Relaxed structures from a DFT study of P on Si's site at the C core of the basal 30° Shockley partial in SiC (P63mc)

They can include metastable forms and reference structures, such as a clean host or a free molecule. Learned potentials proposed many of the starting structures, and made any amorphous part.

The defect in the dipole's cell (C448PSi447, charge +1), relaxed in r2SCAN:
896
Lattice="19.1785 -20.1684 -0.681 18.2296 20.1684 0.7312 0 0 12.3107" pbc="T T T"
Si 17.147 0.311 0.034
Si 20.819 -2.199 0.135
C 15.393 -0.331 0.09
Si 11.868 0.275 0.065
C 17.269 -17.957 0.189
Si 20.828 -17.33 0.191
C 20.885 -15.442 0.246
C 20.897 -5.353 0.243
Si 19.106 -4.729 0.231
C 19.052 -2.833 0.161
C 24.432 -2.8 0.186
Si 15.495 -2.221 0.197
Si 26.209 -2.137 0.197
C 15.551 -15.434 0.284
Si 19.11 -14.808 0.258
C 19.14 -12.913 0.289
C 24.502 -12.931 0.311
Si 15.584 -12.288 0.325
Si 20.923 -12.288 0.29
C 15.592 -10.403 0.326
C 20.932 -10.398 0.302
Si 17.369 -9.772 0.302
Si 22.713 -9.762 0.322
C 17.362 -7.879 0.285
C 22.706 -7.862 0.317
Si 15.583 -7.261 0.301
Si 20.918 -7.244 0.284
C 15.563 -5.375 0.275
Si 13.785 -4.758 0.316
Si 24.473 -4.696 0.279
C 13.742 -2.863 0.281
C 13.805 -12.902 0.365
C 10.257 -10.389 0.428
C 26.287 -10.406 0.382
Si 12.037 -9.775 0.377
Si 28.07 -9.769 0.449
C 12.033 -7.891 0.359
Si 10.254 -7.288 0.42
Si 26.284 -7.212 0.391
C 10.25 -5.412 0.425
C 26.28 -5.301 0.358
Si 10.247 -2.339 0.357
C 28.066 -7.858 0.476
Si 8.479 -4.798 0.496
Si 29.894 -4.7 0.543
C 8.487 -2.914 0.534
C 31.672 -5.352 0.595
C 29.939 -2.802 0.603
Si 4.992 -2.223 0.648
P 8.657 0.247 0.577
C 3.219 -2.843 0.664
Si 31.752 -2.192 0.689
C 5.07 -0.325 0.744
C 31.88 -0.297 0.835
Si 3.314 0.315 0.773
Si 35.419 0.321 0.835
Si 30.141 0.344 0.91
C 8.829 2.051 0.944
C 3.422 2.204 0.868
Si 7.021 2.786 0.921
C 30.202 2.243 1.025
Si 33.737 2.846 0.96
C 7.094 4.673 0.988
Si 5.299 5.337 0.959
Si 7.111 7.86 1.037
Si 28.479 2.972 1.142
Si 10.7 5.294 1.116
Si 32.016 5.375 1.069
C 10.688 7.205 1.12
C 28.49 4.828 1.164
Si 26.71 5.421 1.241
C 26.708 7.299 1.233
Si 12.473 7.852 1.204
Si 28.487 7.905 1.173
C 12.464 9.75 1.214
Si 24.926 10.399 1.228
C 24.928 12.283 1.224
Si 12.472 12.922 1.247
C 24.998 2.253 1.316
C 12.497 4.681 1.256
C 23.182 4.754 1.323
Si 16.079 5.35 1.328
Si 21.405 5.373 1.343
C 16.052 7.245 1.283
C 21.384 7.265 1.31
Si 17.829 7.876 1.304
Si 23.154 7.897 1.285
C 17.818 9.765 1.292
C 23.149 9.778 1.266
Si 14.248 10.389 1.261
Si 19.596 10.399 1.292
C 14.252 12.289 1.281
C 19.603 12.293 1.299
Si 17.826 12.914 1.307
Si 23.157 12.908 1.27
C 17.852 14.805 1.338
C 23.174 14.795 1.3
Si 16.079 15.437 1.337
Si 21.407 15.43 1.336
Si 25.074 0.353 1.438
C 14.339 2.188 1.423
C 19.706 2.216 1.43
Si 12.529 2.79 1.356
Si 17.919 2.837 1.428
Si 23.224 2.865 1.373
C 17.865 4.726 1.359
C 16.132 17.333 1.398
Si 17.92 17.963 1.415
C 23.342 -0.297 1.528
Si 19.808 0.321 1.537
C 18.003 19.859 1.492
C 18.058 -0.322 1.577
Si 14.458 0.297 1.605
C 19.929 -17.959 1.717
Si 18.163 -17.328 1.737
C 16.394 -2.846 1.736
C 21.73 -2.822 1.697
Si 18.152 -2.21 1.689
Si 23.502 -2.181 1.69
C 12.662 -0.354 1.699
C 18.214 -15.439 1.791
Si 16.444 -14.805 1.823
Si 21.788 -14.813 1.794
C 21.818 -12.917 1.826
Si 18.25 -12.289 1.834
Si 23.605 -12.293 1.848
C 18.259 -10.401 1.84
Si 20.038 -9.767 1.838
C 14.695 -7.88 1.849
C 20.03 -7.872 1.825
Si 18.248 -7.253 1.817
C 18.226 -5.364 1.782
C 23.582 -5.335 1.82
Si 16.443 -4.74 1.796
Si 21.782 -4.718 1.776
C 27.207 -2.722 1.816
Si 12.834 -2.238 1.813
C 16.47 -12.912 1.854
Si 12.923 -12.275 1.914
C 12.927 -10.396 1.908
C 23.609 -10.398 1.867
Si 14.703 -9.772 1.868
Si 25.393 -9.76 1.912
C 25.387 -7.85 1.919
Si 12.915 -7.268 1.886
Si 23.597 -7.23 1.86
C 12.895 -5.379 1.871
Si 27.191 -4.655 1.903
Si 9.364 -9.775 1.976
C 9.362 -7.897 1.964
Si 7.589 -7.279 2.024
Si 28.965 -7.225 2.032
C 7.597 -5.399 2.046
Si 11.117 -4.765 1.95
C 11.069 -2.834 1.959
C 28.975 -5.32 2.05
Si 5.837 -4.753 2.104
Si 7.668 -2.28 2.106
Si 29.051 -2.16 2.144
C 7.866 -0.361 2.134
Si 32.58 -4.723 2.159
C 5.879 -2.85 2.16
C 32.632 -2.826 2.227
Si 2.344 -2.209 2.214
Si 34.43 -2.202 2.265
C 2.419 -0.314 2.29
Si 0.663 0.319 2.313
Si 6.008 0.297 2.263
Si 27.635 0.55 2.348
C 34.521 -0.306 2.364
Si 32.761 0.329 2.401
C 6.125 2.172 2.436
Si 4.334 2.823 2.425
C 29.274 -0.294 2.454
C 32.845 2.219 2.494
C 4.394 4.711 2.483
Si 9.8 2.717 2.63
Si 31.091 2.861 2.566
C 9.788 4.629 2.611
C 31.125 4.751 2.614
Si 7.999 5.306 2.554
C 8.008 7.215 2.58
Si 9.792 7.848 2.649
C 27.62 2.369 2.705
Si 29.369 5.419 2.695
C 29.376 7.297 2.704
C 9.786 9.751 2.677
Si 11.569 10.391 2.744
Si 25.852 2.918 2.826
C 25.827 4.792 2.799
Si 13.398 5.33 2.799
Si 24.054 5.397 2.846
C 13.375 7.228 2.758
C 24.043 7.283 2.822
Si 15.155 7.866 2.81
Si 20.494 7.884 2.846
Si 25.817 7.904 2.778
C 15.143 9.757 2.806
C 20.486 9.771 2.83
C 25.815 9.779 2.759
Si 16.925 10.394 2.828
Si 22.262 10.402 2.81
C 11.569 12.298 2.771
C 16.931 12.291 2.841
C 22.267 12.292 2.811
Si 15.152 12.914 2.829
Si 20.494 12.914 2.839
C 11.611 2.13 2.896
C 22.356 2.23 2.931
C 15.191 4.712 2.867
C 20.527 4.736 2.894
Si 18.747 5.361 2.891
C 18.721 7.255 2.85
C 15.178 14.807 2.861
C 20.516 14.802 2.869
Si 18.747 15.435 2.886
C 18.795 17.33 2.944
C 26.054 -0.247 2.991
Si 22.446 0.335 3.048
C 17.037 2.205 2.977
Si 15.242 2.824 2.952
Si 20.577 2.848 2.954
C 15.404 -0.335 3.136
C 20.699 -0.311 3.095
Si 17.152 0.31 3.092
C 19.05 -2.833 3.242
Si 20.816 -2.199 3.215
C 17.269 -17.957 3.267
Si 20.832 -17.332 3.267
C 20.887 -15.443 3.323
Si 19.111 -14.808 3.335
C 15.564 -5.375 3.349
C 20.896 -5.354 3.322
Si 19.105 -4.729 3.31
C 13.743 -2.867 3.338
C 24.448 -2.788 3.263
Si 15.495 -2.223 3.263
Si 26.236 -2.118 3.281
Si 11.803 0.251 3.302
C 15.552 -15.434 3.361
C 13.806 -12.903 3.442
C 19.14 -12.914 3.367
C 24.499 -12.925 3.388
Si 15.584 -12.288 3.401
Si 20.924 -12.289 3.367
C 15.592 -10.403 3.4
C 20.931 -10.398 3.379
Si 17.369 -9.772 3.379
Si 22.713 -9.763 3.4
C 12.033 -7.891 3.436
C 17.362 -7.879 3.362
C 22.705 -7.863 3.395
Si 15.584 -7.262 3.378
Si 20.918 -7.244 3.362
C 26.282 -5.301 3.434
Si 13.786 -4.76 3.389
Si 24.479 -4.69 3.356
C 10.256 -10.387 3.507
C 26.288 -10.406 3.459
Si 12.037 -9.775 3.453
Si 28.07 -9.769 3.526
Si 10.253 -7.289 3.489
Si 26.285 -7.212 3.467
C 10.247 -5.414 3.496
C 28.067 -7.858 3.552
Si 8.476 -4.793 3.586
Si 29.893 -4.701 3.625
C 8.474 -2.91 3.642
Si 10.234 -2.32 3.603
C 31.672 -5.352 3.674
C 3.221 -2.843 3.734
C 29.935 -2.804 3.693
Si 4.998 -2.225 3.718
Si 31.747 -2.188 3.774
C 5.093 -0.328 3.781
Si 3.327 0.313 3.827
Si 8.615 0.272 3.838
C 31.86 -0.294 3.932
Si 35.421 0.321 3.914
C 3.428 2.201 3.943
Si 30.101 0.352 4.005
Si 7.033 2.806 4.018
Si 33.738 2.846 4.037
Si 5.297 5.345 4.039
C 8.812 2.138 4.076
C 30.204 2.24 4.109
C 7.081 4.693 4.069
Si 32.017 5.375 4.147
Si 7.11 7.86 4.114
C 10.226 -0.508 4.158
Si 28.474 2.928 4.229
C 28.486 4.804 4.245
Si 10.702 5.293 4.193
C 10.689 7.205 4.194
C 12.503 4.685 4.327
Si 26.712 5.416 4.319
C 26.709 7.296 4.31
Si 12.473 7.851 4.281
Si 28.487 7.907 4.251
C 12.464 9.75 4.292
C 23.149 9.778 4.343
Si 14.248 10.389 4.338
Si 24.926 10.4 4.306
C 24.929 12.284 4.301
Si 12.471 12.922 4.325
Si 23.158 12.908 4.345
C 24.998 2.262 4.39
Si 12.544 2.797 4.429
Si 23.224 2.866 4.448
C 17.864 4.725 4.437
C 23.182 4.755 4.4
Si 16.078 5.348 4.406
Si 21.405 5.374 4.421
C 16.051 7.244 4.361
C 21.384 7.266 4.387
Si 17.828 7.876 4.382
Si 23.154 7.897 4.362
C 17.817 9.765 4.37
Si 19.596 10.399 4.37
C 14.252 12.289 4.359
C 19.603 12.293 4.377
Si 17.826 12.914 4.385
C 17.852 14.804 4.416
C 23.174 14.795 4.372
Si 16.08 15.437 4.415
Si 21.408 15.43 4.411
Si 25.113 0.37 4.498
C 14.358 2.19 4.496
C 19.703 2.215 4.509
Si 17.917 2.835 4.507
C 16.133 17.333 4.476
Si 17.92 17.963 4.493
C 23.363 -0.289 4.588
Si 19.798 0.32 4.617
C 18.003 19.859 4.572
C 18.041 -0.32 4.659
Si 14.541 0.297 4.668
C 19.933 -17.961 4.794
Si 18.165 -17.329 4.814
C 16.382 -2.842 4.815
C 21.734 -2.82 4.772
Si 18.145 -2.209 4.768
Si 23.506 -2.174 4.763
C 12.851 -0.367 4.758
C 18.215 -15.44 4.869
Si 16.444 -14.805 4.901
Si 21.786 -14.81 4.872
C 16.47 -12.912 4.932
C 21.816 -12.914 4.904
Si 18.25 -12.289 4.911
Si 23.604 -12.292 4.926
C 18.259 -10.401 4.917
C 23.609 -10.397 4.945
Si 14.707 -9.777 4.945
Si 20.038 -9.767 4.915
C 14.705 -7.893 4.926
C 20.029 -7.872 4.903
Si 18.246 -7.252 4.895
Si 23.598 -7.23 4.936
C 12.928 -5.417 4.948
C 18.222 -5.363 4.861
C 23.583 -5.335 4.894
Si 16.438 -4.738 4.874
Si 21.785 -4.716 4.853
C 27.197 -2.732 4.897
Si 12.877 -2.263 4.887
Si 12.924 -12.274 4.991
C 12.928 -10.395 4.985
Si 25.393 -9.76 4.989
C 9.365 -7.888 5.043
C 25.388 -7.849 4.996
Si 12.931 -7.287 4.963
Si 11.156 -4.839 5.023
Si 27.188 -4.659 4.982
C 11.167 -3.008 5.027
Si 9.365 -9.771 5.055
Si 7.588 -7.278 5.102
Si 28.965 -7.227 5.11
C 7.59 -5.402 5.126
C 28.973 -5.324 5.129
Si 5.827 -4.757 5.183
Si 32.582 -4.724 5.235
C 5.844 -2.868 5.24
Si 7.6 -2.253 5.196
Si 29.022 -2.148 5.222
C 32.637 -2.829 5.302
Si 2.353 -2.21 5.291
Si 34.432 -2.202 5.342
C 7.616 -0.357 5.274
C 2.442 -0.314 5.364
C 34.528 -0.307 5.439
Si 0.674 0.318 5.389
Si 5.929 0.306 5.361
C 29.162 -0.263 5.515
Si 32.773 0.331 5.47
C 6.101 2.189 5.516
Si 4.33 2.834 5.504
C 32.848 2.221 5.572
Si 31.095 2.864 5.64
C 4.387 4.72 5.561
Si 8.001 5.312 5.631
Si 9.806 2.745 5.686
C 9.796 4.651 5.697
C 31.126 4.752 5.691
C 8.007 7.22 5.659
Si 9.792 7.848 5.726
C 27.591 2.373 5.779
Si 29.371 5.421 5.764
C 13.373 7.227 5.837
C 29.377 7.298 5.779
C 9.787 9.752 5.754
C 25.816 9.781 5.837
Si 11.569 10.391 5.821
C 11.569 12.298 5.848
C 10.245 -0.514 5.899
Si 25.837 2.929 5.9
C 15.189 4.712 5.948
C 25.821 4.799 5.878
Si 13.395 5.326 5.88
Si 24.051 5.401 5.923
C 18.721 7.255 5.928
C 24.042 7.286 5.899
Si 15.154 7.865 5.888
Si 20.494 7.885 5.924
Si 25.818 7.905 5.855
C 15.143 9.757 5.883
C 20.486 9.771 5.907
Si 16.925 10.393 5.906
Si 22.262 10.403 5.887
C 16.931 12.29 5.919
C 22.269 12.294 5.888
Si 15.152 12.914 5.907
Si 20.495 12.915 5.916
C 15.179 14.806 5.938
C 20.518 14.803 5.946
C 25.948 -0.285 6.047
C 11.638 2.154 5.956
C 22.359 2.23 6.009
Si 15.238 2.824 6.033
Si 20.579 2.847 6.031
C 20.528 4.736 5.972
Si 18.747 5.361 5.968
Si 18.749 15.436 5.964
C 18.799 17.331 6.021
Si 22.458 0.336 6.115
Si 27.59 0.554 6.141
C 17.035 2.206 6.06
C 15.394 -0.33 6.248
C 20.706 -0.311 6.168
Si 11.871 0.266 6.206
Si 17.147 0.311 6.191
C 17.269 -17.957 6.344
Si 20.831 -17.331 6.346
C 19.051 -2.833 6.317
C 24.432 -2.8 6.341
Si 20.818 -2.199 6.291
C 15.552 -15.434 6.44
C 20.886 -15.442 6.401
Si 19.11 -14.808 6.413
C 19.14 -12.913 6.445
Si 20.923 -12.288 6.445
C 17.362 -7.878 6.441
Si 20.918 -7.243 6.439
C 15.562 -5.374 6.43
C 20.897 -5.353 6.399
Si 19.106 -4.728 6.387
Si 24.473 -4.696 6.434
C 13.741 -2.861 6.438
Si 15.493 -2.219 6.354
Si 26.209 -2.138 6.353
C 13.805 -12.903 6.52
C 24.5 -12.927 6.466
Si 15.584 -12.288 6.48
C 15.592 -10.403 6.481
C 20.932 -10.398 6.457
C 26.287 -10.405 6.537
Si 12.036 -9.774 6.533
Si 17.369 -9.772 6.458
Si 22.713 -9.762 6.477
C 12.033 -7.89 6.514
C 22.706 -7.861 6.472
Si 15.583 -7.261 6.456
Si 26.284 -7.212 6.546
C 26.28 -5.301 6.514
Si 13.783 -4.756 6.471
Si 10.25 -2.317 6.497
C 10.257 -10.388 6.584
Si 28.07 -9.769 6.604
C 28.066 -7.858 6.631
Si 10.253 -7.285 6.575
C 10.249 -5.41 6.581
Si 8.479 -4.785 6.652
Si 29.894 -4.7 6.698
C 8.485 -2.902 6.69
Si 8.67 0.251 6.738
C 31.673 -5.352 6.751
C 3.22 -2.844 6.819
C 29.939 -2.802 6.758
Si 4.995 -2.222 6.802
Si 31.752 -2.192 6.844
C 5.076 -0.326 6.897
Si 3.324 0.314 6.927
C 31.88 -0.297 6.991
Si 35.421 0.321 6.991
C 3.424 2.203 7.023
Si 30.141 0.344 7.065
C 8.845 2.115 7.135
Si 7.047 2.792 7.085
Si 33.738 2.845 7.115
C 7.088 4.685 7.145
Si 5.3 5.341 7.115
C 30.202 2.243 7.18
Si 32.016 5.375 7.225
Si 7.109 7.862 7.192
Si 28.479 2.972 7.297
C 28.49 4.828 7.319
Si 10.7 5.3 7.273
C 10.689 7.21 7.276
Si 28.487 7.905 7.329
C 12.496 4.683 7.413
Si 26.71 5.421 7.397
C 16.052 7.245 7.439
C 26.708 7.299 7.388
Si 12.473 7.853 7.359
Si 23.154 7.897 7.44
C 12.464 9.752 7.37
C 17.818 9.765 7.447
C 23.149 9.778 7.421
Si 14.249 10.389 7.416
Si 19.596 10.399 7.447
Si 24.926 10.4 7.384
C 14.253 12.289 7.436
C 24.929 12.283 7.379
Si 12.472 12.922 7.402
Si 23.158 12.908 7.425
C 24.998 2.253 7.472
Si 12.527 2.788 7.509
Si 23.223 2.865 7.528
C 17.865 4.726 7.515
C 23.182 4.754 7.478
Si 16.078 5.35 7.483
Si 21.405 5.373 7.499
C 21.384 7.265 7.465
Si 17.828 7.876 7.46
C 19.603 12.293 7.454
Si 17.826 12.914 7.463
C 17.853 14.805 7.493
C 23.174 14.793 7.455
Si 16.08 15.437 7.493
Si 21.408 15.43 7.491
Si 25.074 0.353 7.593
C 14.339 2.189 7.58
C 19.705 2.216 7.585
Si 17.919 2.837 7.584
C 16.133 17.333 7.554
Si 17.921 17.963 7.57
C 18.006 19.859 7.648
C 18.057 -0.321 7.735
C 23.342 -0.297 7.683
Si 19.807 0.321 7.693
Si 18.151 -2.21 7.845
Si 23.502 -2.181 7.846
Si 14.453 0.299 7.761
C 19.93 -17.959 7.871
Si 18.164 -17.328 7.892
C 18.214 -15.439 7.946
Si 21.788 -14.813 7.949
C 18.225 -5.364 7.938
Si 21.782 -4.718 7.932
C 16.393 -2.845 7.892
C 21.73 -2.822 7.852
C 12.658 -0.35 7.857
Si 16.444 -14.805 7.978
C 16.47 -12.912 8.01
C 21.817 -12.916 7.981
Si 18.25 -12.289 7.989
Si 23.604 -12.291 8.002
C 18.259 -10.401 7.995
C 23.609 -10.396 8.022
Si 14.702 -9.771 8.023
Si 20.038 -9.767 7.993
C 14.694 -7.879 8.004
C 20.03 -7.871 7.98
Si 12.913 -7.266 8.041
Si 18.248 -7.252 7.973
Si 23.597 -7.23 8.016
C 12.893 -5.376 8.026
C 23.581 -5.335 7.975
Si 16.442 -4.739 7.951
C 27.206 -2.722 7.972
Si 12.829 -2.233 7.969
Si 12.923 -12.275 8.07
C 12.927 -10.396 8.063
Si 9.364 -9.774 8.132
Si 25.393 -9.76 8.067
C 9.362 -7.895 8.12
C 25.387 -7.849 8.074
Si 11.114 -4.757 8.103
Si 27.191 -4.655 8.059
C 11.063 -2.824 8.115
Si 7.589 -7.276 8.178
Si 28.965 -7.225 8.188
C 7.598 -5.396 8.202
C 28.975 -5.32 8.206
Si 5.836 -4.751 8.259
Si 32.58 -4.723 8.314
C 5.875 -2.854 8.317
Si 7.661 -2.26 8.27
Si 29.051 -2.16 8.299
C 7.823 -0.365 8.35
C 32.632 -2.826 8.382
Si 2.347 -2.209 8.369
Si 34.43 -2.202 8.42
C 2.426 -0.313 8.446
Si 6.021 0.292 8.424
C 34.521 -0.306 8.519
Si 0.667 0.319 8.469
Si 27.635 0.55 8.503
C 29.274 -0.294 8.61
Si 32.761 0.329 8.556
C 6.122 2.177 8.591
C 32.845 2.219 8.65
Si 4.338 2.824 8.577
C 4.392 4.714 8.638
Si 31.091 2.861 8.721
Si 7.998 5.313 8.708
C 8.006 7.221 8.736
Si 9.781 2.735 8.761
C 9.789 4.646 8.775
C 31.125 4.751 8.77
Si 29.37 5.419 8.85
Si 9.791 7.85 8.805
C 9.787 9.753 8.833
C 27.62 2.369 8.861
C 13.374 7.229 8.914
C 29.376 7.297 8.86
Si 25.818 7.904 8.933
C 25.815 9.78 8.915
Si 11.569 10.392 8.899
C 11.569 12.298 8.926
Si 25.852 2.918 8.981
C 15.19 4.712 9.024
C 20.527 4.736 9.05
C 25.827 4.792 8.954
Si 13.397 5.33 8.954
Si 18.746 5.361 9.046
Si 24.054 5.398 9.001
C 18.721 7.255 9.006
C 24.043 7.283 8.977
Si 15.155 7.866 8.965
Si 20.494 7.885 9.002
C 15.143 9.758 8.961
C 20.486 9.771 8.985
Si 16.925 10.394 8.984
Si 22.262 10.403 8.965
C 16.931 12.291 8.997
C 22.267 12.293 8.967
Si 15.152 12.914 8.985
Si 20.494 12.914 8.994
C 15.178 14.807 9.016
C 20.517 14.803 9.025
Si 18.748 15.435 9.042
C 26.054 -0.247 9.146
C 11.602 2.136 9.053
C 17.036 2.205 9.133
C 22.356 2.23 9.087
Si 15.24 2.824 9.107
Si 20.577 2.848 9.109
C 18.796 17.33 9.099
Si 17.149 0.31 9.249
Si 22.447 0.335 9.203
C 15.397 -0.334 9.294
C 20.699 -0.311 9.25
C 17.269 -17.957 9.422
Si 20.83 -17.332 9.422
C 19.05 -2.834 9.397
C 24.448 -2.788 9.418
Si 15.493 -2.223 9.419
Si 20.816 -2.199 9.371
Si 26.236 -2.118 9.436
C 15.552 -15.434 9.517
C 20.886 -15.442 9.478
Si 19.11 -14.808 9.49
C 19.14 -12.913 9.522
C 24.498 -12.923 9.543
Si 20.923 -12.288 9.522
C 20.931 -10.398 9.534
Si 17.369 -9.772 9.535
C 17.362 -7.878 9.517
Si 15.583 -7.261 9.533
Si 20.918 -7.244 9.518
C 15.562 -5.375 9.505
C 20.896 -5.353 9.478
Si 13.784 -4.758 9.543
Si 19.105 -4.729 9.466
Si 24.479 -4.69 9.511
C 13.74 -2.865 9.495
Si 11.79 0.26 9.457
C 13.806 -12.902 9.597
Si 15.584 -12.288 9.556
C 15.592 -10.402 9.556
C 26.287 -10.405 9.615
Si 12.036 -9.774 9.609
Si 22.713 -9.763 9.555
C 12.032 -7.889 9.591
C 22.705 -7.863 9.55
Si 10.253 -7.286 9.644
Si 26.285 -7.212 9.623
C 26.282 -5.301 9.59
C 10.256 -10.387 9.662
Si 28.07 -9.769 9.681
C 28.067 -7.858 9.708
C 10.247 -5.409 9.653
Si 8.475 -4.791 9.741
C 31.672 -5.352 9.829
Si 29.893 -4.701 9.78
C 8.47 -2.909 9.804
C 29.935 -2.804 9.848
Si 10.225 -2.314 9.761
C 3.222 -2.842 9.892
Si 4.999 -2.223 9.871
Si 31.747 -2.188 9.929
C 5.098 -0.326 9.949
Si 3.329 0.313 9.988
Si 8.593 0.282 9.978
C 31.86 -0.294 10.087
Si 35.421 0.321 10.068
C 3.425 2.202 10.097
Si 30.101 0.352 10.16
C 8.805 2.145 10.224
Si 7.026 2.813 10.164
Si 33.738 2.846 10.192
C 7.078 4.697 10.224
Si 5.294 5.348 10.192
C 10.199 -0.498 10.331
C 30.204 2.24 10.264
Si 10.699 5.295 10.347
Si 32.017 5.375 10.302
Si 7.109 7.862 10.27
Si 28.474 2.928 10.384
C 28.486 4.804 10.4
C 10.688 7.206 10.354
Si 12.473 7.852 10.437
Si 28.487 7.907 10.407
C 12.464 9.75 10.447
C 24.998 2.262 10.546
C 12.501 4.686 10.485
Si 26.712 5.416 10.475
C 16.052 7.244 10.516
C 21.384 7.266 10.543
C 26.709 7.296 10.465
Si 17.828 7.876 10.537
Si 23.154 7.897 10.517
C 17.817 9.765 10.525
C 23.149 9.778 10.499
Si 14.248 10.389 10.494
Si 19.596 10.399 10.525
Si 24.926 10.4 10.46
C 14.252 12.289 10.514
C 19.603 12.293 10.532
C 24.929 12.284 10.456
Si 12.471 12.922 10.48
Si 17.826 12.914 10.541
Si 23.158 12.909 10.501
C 23.175 14.796 10.529
Si 12.54 2.798 10.579
Si 23.224 2.866 10.603
C 17.864 4.725 10.593
C 23.182 4.755 10.555
Si 16.078 5.349 10.561
Si 21.405 5.374 10.576
C 17.852 14.804 10.571
Si 16.08 15.437 10.57
Si 21.408 15.431 10.566
C 16.133 17.333 10.631
Si 17.921 17.963 10.648
C 23.363 -0.289 10.743
Si 25.113 0.37 10.654
C 14.353 2.189 10.652
C 19.703 2.215 10.664
Si 17.916 2.835 10.662
C 18.004 19.859 10.726
C 18.04 -0.32 10.814
Si 14.531 0.296 10.826
Si 19.798 0.32 10.772
C 19.932 -17.96 10.949
C 21.734 -2.82 10.927
Si 18.145 -2.209 10.923
Si 23.507 -2.174 10.918
C 12.83 -0.367 10.92
Si 18.164 -17.329 10.969
C 18.215 -15.44 11.024
Si 21.784 -14.808 11.027
C 18.222 -5.363 11.016
C 23.583 -5.335 11.049
Si 16.438 -4.738 11.029
Si 21.785 -4.716 11.008
C 16.383 -2.842 10.97
Si 12.877 -2.263 11.044
Si 16.444 -14.805 11.056
C 16.47 -12.911 11.087
C 21.816 -12.913 11.06
Si 12.924 -12.274 11.147
Si 18.25 -12.289 11.067
Si 23.604 -12.293 11.081
C 12.928 -10.395 11.14
C 18.259 -10.401 11.073
C 23.609 -10.397 11.101
Si 14.707 -9.777 11.101
Si 20.037 -9.767 11.071
Si 25.393 -9.76 11.145
C 14.705 -7.891 11.082
C 20.029 -7.872 11.058
Si 12.93 -7.286 11.119
Si 18.246 -7.252 11.051
Si 23.598 -7.23 11.092
C 12.926 -5.415 11.104
Si 27.188 -4.659 11.137
C 27.197 -2.732 11.053
Si 9.366 -9.771 11.209
C 9.365 -7.888 11.198
C 25.388 -7.849 11.152
Si 11.155 -4.835 11.179
C 11.163 -2.996 11.187
Si 7.587 -7.281 11.257
Si 28.964 -7.227 11.266
C 7.589 -5.404 11.281
C 28.973 -5.324 11.284
Si 5.828 -4.757 11.338
Si 32.582 -4.724 11.391
C 5.846 -2.861 11.398
Si 7.604 -2.266 11.359
Si 2.351 -2.209 11.446
Si 29.022 -2.148 11.378
C 32.637 -2.829 11.457
Si 34.432 -2.202 11.497
C 2.439 -0.313 11.521
C 7.632 -0.327 11.49
Si 0.671 0.318 11.545
Si 5.912 0.317 11.528
C 34.527 -0.307 11.594
Si 32.773 0.33 11.625
C 29.162 -0.263 11.67
C 6.091 2.193 11.668
C 32.848 2.221 11.727
Si 4.319 2.838 11.656
C 4.385 4.722 11.716
Si 9.803 2.739 11.812
Si 31.095 2.864 11.795
C 31.126 4.752 11.846
Si 7.999 5.311 11.783
C 8.007 7.218 11.814
C 27.591 2.373 11.934
C 9.79 4.641 11.856
Si 29.371 5.421 11.919
C 29.377 7.298 11.934
Si 9.792 7.848 11.883
C 9.786 9.752 11.91
C 25.822 4.799 12.033
Si 13.396 5.327 12.034
C 13.374 7.227 11.993
Si 15.155 7.865 12.043
Si 25.818 7.905 12.01
C 15.143 9.757 12.039
C 25.816 9.781 11.992
Si 11.569 10.391 11.977
Si 22.262 10.403 12.043
C 11.569 12.297 12.004
C 22.268 12.294 12.044
C 10.211 -0.508 12.091
C 11.629 2.153 12.113
Si 25.837 2.929 12.055
C 15.189 4.711 12.103
C 20.528 4.736 12.127
Si 18.747 5.361 12.123
Si 24.051 5.401 12.079
C 18.721 7.255 12.083
C 24.042 7.286 12.054
Si 20.494 7.885 12.079
C 20.486 9.771 12.063
Si 16.925 10.393 12.061
C 16.931 12.29 12.074
Si 15.152 12.914 12.062
Si 20.494 12.915 12.071
C 15.178 14.806 12.094
C 20.518 14.804 12.102
Si 18.748 15.436 12.119
C 25.948 -0.285 12.202
C 17.034 2.205 12.214
C 22.36 2.23 12.164
Si 15.238 2.823 12.187
Si 20.579 2.847 12.186
C 18.798 17.331 12.177
C 20.707 -0.311 12.323
Si 22.458 0.336 12.27
Si 27.59 0.554 12.296
